Relaxed surfaces of WGeO5 (P4/n)

Miller indices refer to the conventional cell with roughly a = 6.4 Å, c = 4.0 Å. A slab's termination, or an adsorbate's site, needn't be the most stable one. Unless it was free, the lattice is the bulk crystal's, which may come from another functional.

A (001) slab with H2O added as an adsorbate (4 Ge, 2 H, 21 O and 4 W atoms), relaxed in r2SCAN with the first 8 atoms held:
31
Lattice="6.4672 0 0 0 6.4672 0 0 0 24.8351" pbc="T T F"
O 1.618 1.62 5.976
W 1.615 1.62 7.655
O 3.463 1.281 8.01
O 6.233 1.954 8.006
O 1.949 3.47 7.998
O 1.28 6.236 7.996
Ge 4.848 1.619 8.979
Ge 1.616 4.854 8.973
O 5.173 0.193 9.949
O 3.05 5.168 9.935
O 4.547 3.046 9.957
O 0.2 4.543 9.965
O 1.619 1.616 10.234
W 4.852 4.856 10.387
W 1.676 1.594 11.953
O 4.826 4.863 12.111
O 3.534 1.29 12.18
O 6.313 1.954 12.345
O 1.997 3.436 12.302
O 1.322 6.227 12.264
Ge 4.876 1.631 13.252
Ge 1.593 4.824 13.259
O 4.425 2.995 14.244
O 0.184 4.511 14.225
O 5.103 0.248 14.284
O 2.92 5.208 14.32
O 1.86 1.522 14.384
W 4.817 4.858 14.581
H 2.202 0.667 14.7
H 2.483 2.184 14.723
O 4.834 4.834 16.263

A (001) slab with NH3 added as an adsorbate (4 Ge, 3 H, 1 N, 20 O and 4 W atoms), relaxed in r2SCAN with the first 8 atoms held:
32
Lattice="6.4672 0 0 0 6.4672 0 0 0 24.8351" pbc="T T F"
O 1.618 1.62 5.976
W 1.615 1.62 7.655
O 3.463 1.281 8.01
O 6.233 1.954 8.006
O 1.949 3.47 7.998
O 1.28 6.236 7.996
Ge 4.848 1.619 8.979
Ge 1.616 4.854 8.973
O 3.046 5.172 9.945
O 5.165 0.195 9.957
O 4.544 3.05 9.951
O 0.195 4.544 9.959
O 1.631 1.623 10.219
W 4.852 4.856 10.387
W 1.647 1.632 11.947
O 4.846 4.856 12.113
O 3.498 1.296 12.218
O 1.98 3.484 12.223
O 6.27 1.977 12.255
O 1.305 6.258 12.256
Ge 4.875 1.629 13.22
Ge 1.634 4.855 13.225
O 5.182 0.256 14.247
O 0.257 4.521 14.238
O 4.535 2.989 14.257
O 2.989 5.177 14.273
N 1.741 1.683 14.411
W 4.869 4.864 14.556
H 2.503 2.288 14.707
H 1.936 0.776 14.827
H 0.905 2.037 14.863
O 4.879 4.863 16.24

A (001) slab with NH3 added as an adsorbate (4 Ge, 3 H, 1 N, 20 O and 4 W atoms), relaxed in r2SCAN with the first 8 atoms held:
32
Lattice="6.4672 0 0 0 6.4672 0 0 0 24.8351" pbc="T T F"
O 1.618 1.62 5.976
W 1.615 1.62 7.655
O 3.463 1.281 8.01
O 6.233 1.954 8.006
O 1.949 3.47 7.998
O 1.28 6.236 7.996
Ge 4.848 1.619 8.979
Ge 1.616 4.854 8.973
O 0.189 4.541 9.947
O 3.048 5.169 9.939
O 5.165 0.196 9.959
O 4.539 3.045 9.958
O 1.613 1.614 10.225
W 4.85 4.854 10.387
W 1.625 1.616 11.953
O 4.844 4.855 12.114
O 3.474 1.273 12.233
O 1.967 3.468 12.232
O 1.275 6.239 12.25
O 6.253 1.969 12.274
Ge 4.852 1.619 13.23
Ge 1.609 4.843 13.225
O 0.233 4.506 14.238
O 5.168 0.25 14.262
O 4.5 2.983 14.257
O 2.972 5.179 14.259
N 1.728 1.627 14.412
W 4.849 4.854 14.557
H 2.395 2.325 14.736
H 2.07 0.737 14.771
H 0.853 1.816 14.89
O 4.85 4.848 16.242

A (001) slab (4 Ge, 20 O and 4 W atoms), relaxed in r2SCAN with the first 8 atoms held:
28
Lattice="6.4672 0 0 0 6.4672 0 0 0 24.8351" pbc="T T F"
O 1.618 1.62 5.976
W 1.615 1.62 7.655
O 3.463 1.281 8.01
O 6.233 1.954 8.006
O 1.949 3.47 7.998
O 1.28 6.236 7.996
Ge 4.848 1.619 8.979
Ge 1.616 4.854 8.973
O 5.155 0.203 9.97
O 4.544 3.037 9.968
O 0.195 4.547 9.956
O 3.037 5.16 9.955
O 1.615 1.62 10.222
W 4.85 4.853 10.395
W 1.616 1.62 11.938
O 4.849 4.852 12.111
O 3.429 1.313 12.378
O 6.272 1.927 12.379
O 1.922 3.436 12.363
O 1.31 6.271 12.363
Ge 4.85 1.62 13.361
Ge 1.616 4.853 13.353
O 5.184 0.237 14.337
O 4.514 3.003 14.337
O 0.231 4.518 14.324
O 3.001 5.19 14.324
W 4.849 4.854 14.677
O 4.85 4.854 16.357
